Relaxed structures from a DFT study of N on O's site in a stack of amorphous HfO2 between Ti3AlC(001) electrodes

They can include metastable forms and reference structures, such as a clean host or a free molecule. Learned potentials proposed many of the starting structures, and made any amorphous part.

A periodic cell (Al24C16Hf63NO125Ti56, net moment 0.8 μB), relaxed in r2SCAN:
285
Lattice="11.7866 0 0 0 11.7866 0 0.6227 -0.4848 26.7096" pbc="T T T"
Al 10.173 2.456 0.033
Ti 1.772 8.135 0.005
Al 7.413 11.103 0.001
Al 4.332 2.157 0.062
Al 1.605 10.889 0.08
Al 7.362 5.163 0.236
Al 4.52 8.003 0.17
Ti 11.826 6.667 1.815
Ti 8.913 9.611 1.774
Ti 5.925 0.717 1.945
Ti 8.918 0.822 1.923
Ti 2.954 3.687 1.886
Ti 11.816 3.706 1.933
Ti 8.953 6.719 1.939
C 1.515 2.202 1.995
C 7.383 2.223 2.049
C 4.458 5.137 2.039
C 10.345 5.194 1.963
Ti 2.952 6.563 2.028
C 7.44 8.118 1.97
Ti 0.064 9.592 1.978
Ti 5.973 9.585 1.998
C 4.454 11.019 1.997
C 10.362 11.073 1.988
Ti 2.976 0.697 2.068
Ti 5.888 3.64 2.138
Ti 8.85 3.731 2.124
C 1.523 8.094 2.077
Ti 0.069 0.72 2.2
Ti 5.963 6.619 2.2
Ti 3.042 9.509 2.193
Ti 7.391 2.07 4.125
Al 4.463 2.171 4.111
Al 10.344 2.232 4.093
Ti 1.573 2.332 4.071
Ti 4.327 5.048 4.12
Al 1.504 5.131 4.097
Al 7.448 5.136 4.096
Ti 10.502 5.238 4.061
Ti 1.43 7.94 4.124
Al 4.485 8.074 4.103
Al 10.378 8.124 4.052
Ti 7.52 8.258 4.055
Al 1.518 11.022 4.112
Ti 10.224 11.007 4.083
Ti 4.609 11.08 4.108
Al 7.425 11.061 4.09
Ti 5.961 6.604 5.974
Ti 3.037 9.526 6.045
Ti 3.002 0.714 6.129
Ti 11.777 0.79 6.073
C 1.526 2.196 6.103
Ti 8.944 3.632 6.134
C 10.376 5.166 6.125
Ti 8.919 6.652 6.05
C 7.41 8.094 6.127
Ti 11.817 9.559 6.123
C 7.413 2.19 6.203
Ti 5.947 3.641 6.151
C 4.488 5.123 6.211
Ti 2.98 6.553 6.205
C 1.538 8.091 6.197
C 4.464 11.014 6.212
C 10.359 11.062 6.161
Ti 5.932 0.712 6.326
Ti 3.071 3.589 6.334
Ti 11.877 3.711 6.297
Ti 5.978 9.593 6.252
Ti 8.85 9.609 6.302
Ti 8.857 0.71 6.357
Ti 11.867 6.613 6.376
Al 7.447 5.199 7.946
Al 4.56 7.938 7.983
Al 1.485 11.072 7.953
Al 1.68 5.109 8.1
Al 10.307 8.084 8.061
Al 4.433 2.013 8.209
Ti 1.523 2.078 8.153
Al 10.385 2.227 8.201
Ti 10.167 5.209 8.19
Ti 7.432 7.902 8.214
Ti 1.766 8.446 8.217
Al 7.329 11.085 8.249
Ti 7.41 2.417 8.284
Ti 4.839 5.035 8.304
Ti 4.225 10.935 8.338
Ti 10.401 10.905 8.271
O 4.124 1.077 9.902
O 1.639 5.282 9.922
O 10.585 2.55 10.027
Hf 11.922 6.881 9.966
O 6.743 11.155 9.975
O 1.315 2.241 10.075
O 10.68 5.266 10.063
Hf 3.387 6.563 10.207
O 4.226 10.069 10.167
O 10.222 10.753 10.238
O 7.325 2.394 10.273
O 7.432 8.059 10.267
O 4.747 4.944 10.576
O 1.873 8.044 10.574
Hf 6.588 6.118 10.831
Hf 9.358 8.922 10.811
Hf 11.3 0.647 10.857
Hf 12.038 3.911 10.853
O 1.407 11.558 10.881
Hf 5.979 0.99 11.011
Hf 5.961 9.495 11.11
O 5.011 7.508 11.16
Hf 2.515 9.931 11.198
Hf 2.713 1.55 11.43
O 8.287 5.172 11.448
O 10.96 7.899 11.458
Hf 8.656 3.062 11.737
O 9.611 1.295 11.843
O 0.377 5.809 12.005
O 4.555 2.409 12.066
O 2.15 3.571 12.118
O 8.123 10.05 12.051
O 5.48 11.165 12.214
O 10.543 3.901 12.346
Hf 10.062 5.979 12.537
O 3.081 6.294 12.535
O 7.229 1.12 12.624
O 0.838 1.557 12.556
Hf 4.106 4.316 12.583
O 8.758 7.581 12.551
O 3.013 -0.093 12.711
O 3.758 9.202 12.727
O 11.047 11.333 12.67
O 1.179 9.495 12.85
Hf 9.039 -0.195 13.04
O 5.75 5.601 13.004
Hf 1.095 7.464 12.99
O 6.229 8.593 12.95
O 7.582 3.482 13.349
Hf 4.608 7.478 13.458
Hf 1.072 11.447 13.565
Hf 1.12 3.059 14.037
Hf 7.928 8.686 13.984
Hf 4.607 10.794 14
O 11.235 7 14.06
O 9.604 9.903 14.266
O 9.236 5.444 14.426
Hf 6.852 1.841 14.521
O 3.081 3.956 14.456
O 8.745 0.968 14.629
O 6.844 10.539 14.597
O 4.892 0.937 14.718
O 11.25 2.318 14.683
Hf 7.053 4.971 14.727
O 2.152 7.552 14.72
O 5.542 3.445 14.868
O 2.093 1.522 14.976
O 6.989 7.134 15.007
O 0.82 4.891 15.215
O 4.652 8.91 15.17
O 2.707 10.696 15.163
O 4.428 6.422 15.292
O 11.968 11.174 15.348
Hf 3.886 2.49 15.763
O 8.108 3.19 15.788
Hf 10.747 5.793 15.762
Hf 2.64 5.653 15.861
Hf 9.945 1.919 16.032
Hf 10.632 9.79 15.985
Hf 2.793 8.885 16.115
O 8.606 8.942 16.338
O 6.789 0.878 16.483
Hf 7.561 10.794 16.466
O 9.559 11.462 16.568
Hf 5.809 7.519 16.664
O 11.093 7.772 16.696
Hf 1.645 0.101 16.836
O 6.63 5.138 16.755
N 10.604 3.809 16.966
O 3.518 4.3 16.987
O 9.211 6.152 17.07
O 1.259 9.788 17.2
O 2.012 7.067 17.309
O 6.131 9.634 17.258
O 11.498 1.026 17.375
O 2.143 2.111 17.388
Hf 8.593 4.254 17.502
O 3.673 -0.114 17.561
O 4.926 2.37 17.601
O 4.733 6.412 17.93
O 3.872 8.752 17.866
O 8.91 1.851 18.004
Hf 9.122 7.938 18.106
O 10.429 9.738 18.145
Hf 5.118 4.434 18.339
O 7.14 7.385 18.261
Hf 6.869 1.461 18.38
Hf 12.093 2.821 18.414
Hf 0.452 8.342 18.426
O 7.844 11.383 18.548
Hf 9.91 0.05 18.601
Hf 4.883 10.377 18.698
O 7.027 3.472 18.75
Hf 3.398 1.541 19.006
O 1.739 0.133 19.071
Hf 3.317 7.124 19.253
O 11.912 4.572 19.367
O 8.936 4.948 19.379
O 5.369 0.523 19.517
O 10.699 7.313 19.472
O 10.852 1.761 19.718
O 3.526 5.204 19.755
O 1.87 2.733 19.856
O 1.49 7.471 19.897
O 8.48 8.592 19.964
O 4.749 3.009 20.083
O 6.089 5.355 20.113
O 12.234 9.714 20.062
O 6.175 9.603 20.156
Hf 6.734 7.407 20.269
O 3.578 10.005 20.283
Hf 10.594 5.436 20.388
O 9.444 -0.325 20.645
Hf 7.632 4.071 20.705
O 4.685 7.621 20.68
O 7.709 1.928 20.792
Hf 1.838 11.018 20.887
O 3.341 0.942 21.087
Hf 9.707 1.592 21.305
Hf 8.018 10.066 21.29
O 8.079 6.164 21.425
Hf 5.27 1.546 21.542
O 9.639 3.725 21.516
Hf 4.484 4.811 21.504
Hf 11.597 8.414 21.52
O 0.72 0.761 21.736
Hf 1.801 2.483 21.827
Hf 4.826 9.48 21.901
O 11.233 6.337 22.049
O 6.117 11.335 22.058
O 6.199 3.492 22.205
O 6.861 8.44 22.235
O 9.786 8.949 22.249
O 3.616 3.182 22.438
O 0.534 3.899 22.588
O 3.029 5.685 22.626
O 1.37 7.751 22.552
O 0.635 10.139 22.62
O 5.656 6.045 22.84
O 3.197 10.586 22.756
O 10.523 1.708 23.117
O 8.318 10.743 23.239
Hf 7.497 6.654 23.276
Hf 1.08 5.864 23.411
O 4.03 8.288 23.364
O 5.048 1.37 23.622
Hf 10.382 3.826 23.59
Hf 12.071 0.25 23.74
O 8.366 4.672 23.673
O 2.113 1.531 23.79
Hf 2.084 9.051 23.89
Hf 6.846 -0.052 24.138
Hf 6.795 3.556 24.262
Hf 4.127 6.451 24.267
Hf 9.632 9.319 24.268
Hf 3.624 0.013 24.555
O 7.654 1.79 24.577
Hf 3.463 3.003 24.637
O 4.93 4.441 24.642
O 11.283 5.305 24.627
O 5.266 10.574 24.596
O 8.395 7.731 24.681
O 11.303 8.264 24.739
O 10.679 10.959 24.675
O 2.179 7.128 24.799
O 2.192 4.562 24.857
O 1.732 10.908 24.914
O 10.254 3.095 25.4
O 11.946 1.059 25.665
Al 11.175 7.785 26.51
Ti 10.895 4.697 26.554
Ti 7.876 7.516 26.588
Ti 5.14 10.322 26.611
Ti 11.115 11.011 26.64
Ti 1.804 1.537 26.663
Ti 7.929 1.838 26.67
Al 2.076 4.624 26.701
Ti 5.335 4.722 26.674

A periodic cell (Al24C16Hf63NO125Ti56), relaxed in HSE06:
285
Lattice="11.7866 0 0 0 11.7866 0 0.6227 -0.4848 26.7096" pbc="T T T"
Ti 1.147 2.004 -0.001
Ti 7.338 2.321 -0.001
Al 1.446 5.096 0.022
Ti 1.763 8.152 0.029
Al 7.41 11.099 0.026
Al 4.338 2.184 0.087
Al 10.184 2.448 0.071
Al 1.609 10.861 0.09
Al 4.499 8.001 0.223
Al 7.357 5.156 0.264
Ti 11.814 6.663 1.818
Ti 8.905 9.605 1.77
Ti 5.906 0.715 1.928
Ti 8.914 0.825 1.94
Ti 2.941 3.687 1.885
Ti 8.954 6.721 1.948
C 1.504 2.201 2.019
Ti 11.805 3.696 1.951
C 10.331 5.187 1.971
C 7.436 8.111 1.979
Ti 0.061 9.583 1.988
Ti 5.966 9.584 2.015
C 4.442 11.012 2.016
C 10.353 11.063 1.995
Ti 2.97 0.7 2.081
C 7.374 2.217 2.067
Ti 8.845 3.724 2.14
C 4.453 5.131 2.051
Ti 2.943 6.556 2.059
C 1.514 8.078 2.09
Ti 0.069 0.704 2.225
Ti 5.892 3.642 2.154
Ti 5.957 6.619 2.225
Ti 3.024 9.509 2.231
Ti 7.523 8.267 4.049
Ti 7.357 2.054 4.125
Al 4.46 2.17 4.111
Al 10.336 2.225 4.091
Ti 1.593 2.329 4.079
Ti 4.309 5.03 4.115
Al 1.491 5.117 4.095
Al 7.443 5.128 4.095
Ti 10.503 5.255 4.055
Ti 1.404 7.921 4.124
Al 4.48 8.071 4.1
Al 10.371 8.12 4.051
Al 1.503 11.023 4.113
Ti 10.216 10.985 4.082
Ti 4.62 11.105 4.104
Al 7.42 11.059 4.085
Ti 5.95 6.601 5.945
Ti 11.773 0.792 6.049
Ti 8.909 6.65 6.033
Ti 3.03 9.527 6.008
Ti 3.001 0.72 6.13
C 1.522 2.193 6.098
Ti 5.932 3.633 6.147
Ti 8.937 3.626 6.112
C 10.366 5.17 6.104
C 7.398 8.095 6.105
Ti 11.812 9.561 6.121
C 10.354 11.062 6.14
C 7.403 2.187 6.188
C 4.476 5.122 6.189
Ti 2.961 6.545 6.175
C 1.531 8.094 6.181
Ti 5.978 9.603 6.227
C 4.454 11.012 6.19
Ti 5.927 0.708 6.335
Ti 8.853 0.711 6.342
Ti 3.067 3.583 6.344
Ti 11.864 3.704 6.285
Ti 8.845 9.61 6.305
Ti 11.862 6.608 6.376
Al 7.441 5.202 7.906
Al 4.55 7.936 7.935
Al 1.485 11.075 7.932
Al 10.285 8.078 8.033
Ti 1.504 2.085 8.138
Al 1.671 5.111 8.074
Al 4.419 2.005 8.196
Al 10.383 2.226 8.173
Ti 10.167 5.205 8.154
Ti 7.41 7.898 8.174
Ti 1.78 8.458 8.183
Ti 10.398 10.919 8.238
Al 7.327 11.081 8.234
Ti 7.414 2.412 8.254
Ti 4.832 5.037 8.268
Ti 4.221 10.912 8.296
O 4.132 1.106 9.901
O 1.63 5.294 9.894
Hf 11.911 6.892 9.93
O 10.588 2.533 10.002
O 10.678 5.265 10.009
O 6.75 11.15 9.964
O 1.32 2.251 10.058
O 4.231 10.093 10.131
O 7.325 2.39 10.233
Hf 3.382 6.579 10.158
O 7.422 8.065 10.23
O 10.219 10.757 10.197
O 4.74 4.954 10.542
O 1.862 8.055 10.53
Hf 11.299 0.639 10.839
Hf 12.02 3.921 10.82
Hf 6.579 6.127 10.799
Hf 9.348 8.923 10.785
O 1.411 11.565 10.859
Hf 5.979 0.988 10.987
O 5.004 7.507 11.126
Hf 5.946 9.5 11.09
Hf 2.518 9.933 11.159
Hf 2.706 1.554 11.42
O 8.261 5.17 11.428
O 10.951 7.903 11.428
Hf 8.636 3.054 11.723
O 9.625 1.301 11.838
O 0.355 5.819 11.962
O 8.139 10.051 12.042
O 4.533 2.432 12.054
O 2.117 3.578 12.113
O 5.492 11.175 12.196
O 10.513 3.915 12.298
Hf 4.072 4.343 12.523
Hf 10.051 5.982 12.528
O 3.063 6.316 12.504
O 8.758 7.586 12.523
O 7.243 1.152 12.594
O 0.86 1.538 12.568
O 11.049 11.322 12.648
O 3.012 -0.098 12.695
O 3.784 9.215 12.676
O 1.197 9.486 12.818
O 6.236 8.575 12.916
Hf 9.045 -0.189 13.03
O 5.711 5.598 13.006
Hf 1.093 7.456 12.964
O 7.579 3.496 13.346
Hf 4.605 7.489 13.441
Hf 1.075 11.426 13.551
Hf 1.144 3.05 14.044
O 11.243 6.98 14.041
Hf 7.924 8.694 13.959
Hf 4.596 10.811 13.979
O 9.596 9.908 14.268
O 3.111 3.972 14.437
O 9.239 5.457 14.423
Hf 6.866 1.854 14.512
O 8.748 0.97 14.622
O 6.857 10.533 14.575
O 4.909 0.947 14.698
O 11.26 2.336 14.673
Hf 7.06 4.974 14.729
O 2.155 7.557 14.696
O 5.579 3.441 14.922
O 2.121 1.542 14.998
O 6.989 7.148 15
O 4.651 8.936 15.133
O 0.837 4.891 15.215
O 2.712 10.7 15.154
O 4.426 6.469 15.304
O 11.984 11.161 15.343
Hf 3.918 2.508 15.762
O 8.133 3.201 15.781
Hf 2.656 5.656 15.849
Hf 10.756 5.788 15.76
Hf 9.954 1.941 16.026
Hf 10.626 9.795 15.986
Hf 2.809 8.879 16.101
O 8.618 8.956 16.353
Hf 7.571 10.811 16.443
O 6.788 0.891 16.471
O 9.567 11.472 16.564
Hf 5.822 7.537 16.668
O 11.106 7.788 16.694
Hf 1.659 0.102 16.839
O 6.665 5.148 16.756
N 10.606 3.816 16.962
O 3.535 4.304 16.975
O 9.238 6.157 17.082
O 6.141 9.651 17.241
O 1.295 9.789 17.206
O 2.039 7.076 17.294
O 11.501 1.029 17.375
O 2.141 2.107 17.414
Hf 8.594 4.261 17.509
O 3.682 -0.114 17.576
O 4.924 2.375 17.62
O 3.911 8.745 17.846
O 4.762 6.407 17.932
O 8.909 1.865 17.998
Hf 9.135 7.944 18.112
O 10.445 9.748 18.146
O 7.152 7.401 18.267
Hf 6.868 1.468 18.368
Hf 12.099 2.806 18.431
Hf 5.123 4.435 18.356
Hf 0.462 8.363 18.433
O 7.841 11.399 18.516
Hf 9.899 0.06 18.594
Hf 4.903 10.38 18.7
O 7.027 3.476 18.76
Hf 3.398 1.538 19.02
O 1.749 0.128 19.084
Hf 3.337 7.123 19.235
O 11.904 4.552 19.381
O 8.935 4.949 19.394
O 5.38 0.529 19.527
O 10.719 7.314 19.473
O 10.844 1.74 19.721
O 3.544 5.208 19.76
O 1.864 2.721 19.878
O 1.518 7.488 19.883
O 8.495 8.576 19.985
O 4.748 3.006 20.104
O 6.091 5.35 20.133
O 12.241 9.711 20.085
O 6.197 9.609 20.166
Hf 6.747 7.401 20.279
O 3.595 10.013 20.282
Hf 10.6 5.439 20.393
O 9.416 -0.321 20.641
Hf 7.636 4.074 20.725
O 4.7 7.631 20.665
O 7.717 1.94 20.815
Hf 1.851 11.019 20.897
O 3.345 0.942 21.101
Hf 9.704 1.589 21.311
Hf 8.039 10.042 21.325
O 9.648 3.723 21.532
Hf 4.481 4.801 21.52
O 8.071 6.148 21.455
Hf 11.611 8.414 21.546
Hf 5.268 1.545 21.56
O 0.732 0.752 21.763
Hf 1.808 2.478 21.852
Hf 4.841 9.473 21.89
O 11.249 6.334 22.051
O 6.116 11.32 22.096
O 6.195 3.487 22.222
O 6.865 8.422 22.24
O 9.802 8.954 22.28
O 3.617 3.179 22.463
O 0.537 3.89 22.626
O 1.368 7.747 22.593
O 0.662 10.131 22.635
O 3.029 5.68 22.654
O 3.229 10.582 22.768
O 5.648 6.037 22.857
O 10.517 1.697 23.125
Hf 7.485 6.631 23.306
O 8.319 10.733 23.267
Hf 1.074 5.862 23.45
O 4.051 8.286 23.371
O 5.074 1.374 23.648
Hf 10.38 3.804 23.612
O 8.345 4.643 23.696
Hf 12.081 0.235 23.762
O 2.126 1.528 23.8
Hf 2.13 9.057 23.902
Hf 6.856 -0.056 24.172
Hf 6.768 3.533 24.288
Hf 4.125 6.446 24.283
Hf 9.623 9.303 24.308
Hf 3.629 0.023 24.57
O 7.653 1.784 24.632
Hf 3.437 3.02 24.691
O 4.919 4.446 24.671
O 11.271 5.281 24.652
O 8.342 7.742 24.712
O 5.27 10.605 24.674
O 10.706 10.922 24.711
O 2.193 7.143 24.827
O 11.241 8.201 24.773
O 2.188 4.589 24.887
O 1.751 10.92 24.902
O 10.257 3.086 25.43
O 11.946 1.043 25.685
Al 11.149 7.747 26.536
Ti 10.893 4.674 26.577
Ti 7.851 7.501 26.614
Ti 5.337 4.745 26.701
Ti 5.103 10.298 26.651
Ti 11.107 11.01 26.668
